Relaxed point defects in Fe7Pt6 (R-3m)

Each is one defect in a periodic cell, named by the atoms that it adds and removes. Nearby atoms may have rearranged, and its site needn't be the most stable one. Unless it was free, the lattice is the bulk crystal's, which may come from another functional.

One interstitial Si atom (Fe56Pt48Si, net moment 177.2 μB), relaxed in r2SCAN with the lattice free:
105
Lattice="9.7216 0.0161 0.0038 4.8468 -8.4272 0.0038 19.4179 -11.211 -17.3919" pbc="T T T"
Pt 24.251 -16.844 -17.089
Pt 29.133 -16.816 -17.1
Pt 21.841 -12.607 -17.102
Pt 26.694 -12.617 -17.106
Fe 21.797 -16.817 -15.455
Fe 25.395 -14.859 -15.457
Fe 27.921 -14.739 -15.468
Fe 24.272 -12.653 -15.47
Fe 26.693 -16.858 -15.391
Fe 20.626 -14.657 -15.402
Fe 23.032 -14.733 -15.389
Fe 19.395 -12.607 -15.361
Fe 18.21 -10.499 -15.377
Fe 20.692 -10.523 -15.447
Fe 23.113 -10.47 -15.4
Fe 25.527 -10.516 -15.377
Pt 29.099 -16.727 -14.355
Pt 26.583 -12.851 -14.405
Pt 21.952 -12.593 -14.356
Pt 24.239 -16.874 -14.321
Pt 16.713 -9.355 -13.058
Pt 26.656 -15.452 -13.048
Pt 21.791 -15.158 -13.043
Pt 24.274 -14.077 -13.042
Pt 19.304 -13.987 -13.045
Si 17.762 -11.285 -13.049
Pt 24.372 -11.284 -13.049
Pt 19.957 -11.228 -13.039
Pt 22.114 -9.716 -13.05
Pt 19.404 -8.454 -11.772
Pt 16.841 -12.856 -11.688
Pt 21.949 -12.599 -11.735
Pt 14.534 -8.31 -11.741
Fe 20.638 -14.67 -10.694
Fe 23.038 -14.747 -10.699
Fe 19.392 -12.603 -10.716
Fe 15.8 -10.532 -10.736
Fe 18.218 -10.503 -10.72
Fe 23.131 -10.474 -10.691
Fe 21.863 -8.429 -10.704
Fe 25.418 -14.873 -10.632
Fe 18.169 -14.759 -10.623
Fe 24.259 -12.625 -10.622
Fe 20.675 -10.54 -10.638
Fe 16.956 -8.366 -10.65
Pt 16.989 -12.643 -8.988
Pt 21.855 -12.614 -8.99
Pt 14.578 -8.413 -8.995
Pt 19.425 -8.429 -9.004
Fe 12.156 -9.826 -8.669
Fe 16.996 -9.838 -8.69
Fe 14.575 -5.593 -8.678
Fe 19.416 -5.615 -8.661
Pt 14.576 -11.217 -8.368
Pt 19.414 -11.228 -8.375
Pt 12.127 -7.041 -8.352
Pt 17.001 -6.996 -8.365
Fe 12.132 -11.237 -6.663
Fe 16.991 -11.23 -6.669
Fe 10.912 -9.129 -6.666
Fe 13.359 -9.118 -6.663
Fe 15.779 -9.111 -6.667
Fe 18.215 -9.11 -6.672
Fe 9.708 -7.031 -6.668
Fe 14.569 -7.016 -6.674
Fe 8.493 -4.906 -6.663
Fe 10.931 -4.906 -6.668
Fe 13.348 -4.904 -6.666
Fe 15.792 -4.896 -6.674
Pt 14.565 -11.228 -5.62
Pt 19.419 -11.222 -5.625
Pt 12.138 -7.016 -5.615
Pt 16.999 -7.006 -5.62
Pt 9.703 -8.427 -4.359
Pt 14.567 -8.413 -4.358
Pt 7.277 -4.21 -4.364
Pt 12.141 -4.201 -4.363
Pt 12.136 -9.827 -4.338
Pt 16.997 -9.816 -4.34
Pt 9.713 -5.617 -4.342
Pt 14.57 -5.608 -4.343
Pt 7.278 -7.023 -3.081
Pt 12.138 -7.018 -3.073
Pt 4.852 -2.81 -3.09
Pt 9.714 -2.798 -3.081
Fe 8.484 -9.132 -2.027
Fe 10.924 -9.133 -2.035
Fe 13.345 -9.125 -2.028
Fe 15.786 -9.115 -2.031
Fe 9.709 -7.012 -2.028
Fe 14.569 -7.006 -2.026
Fe 6.054 -4.922 -2.038
Fe 8.503 -4.912 -2.042
Fe 10.921 -4.909 -2.038
Fe 13.357 -4.912 -2.035
Fe 7.283 -2.8 -2.037
Fe 12.144 -2.787 -2.038
Pt 4.837 -2.832 -0.353
Pt 7.285 -7.015 -0.336
Pt 12.135 -7.026 -0.323
Pt 9.717 -2.783 -0.333
Fe 9.713 -8.415 -0.024
Fe 7.274 -4.233 -0.041
Fe 12.132 -4.183 -0.033
Fe 9.701 0.002 -0.012
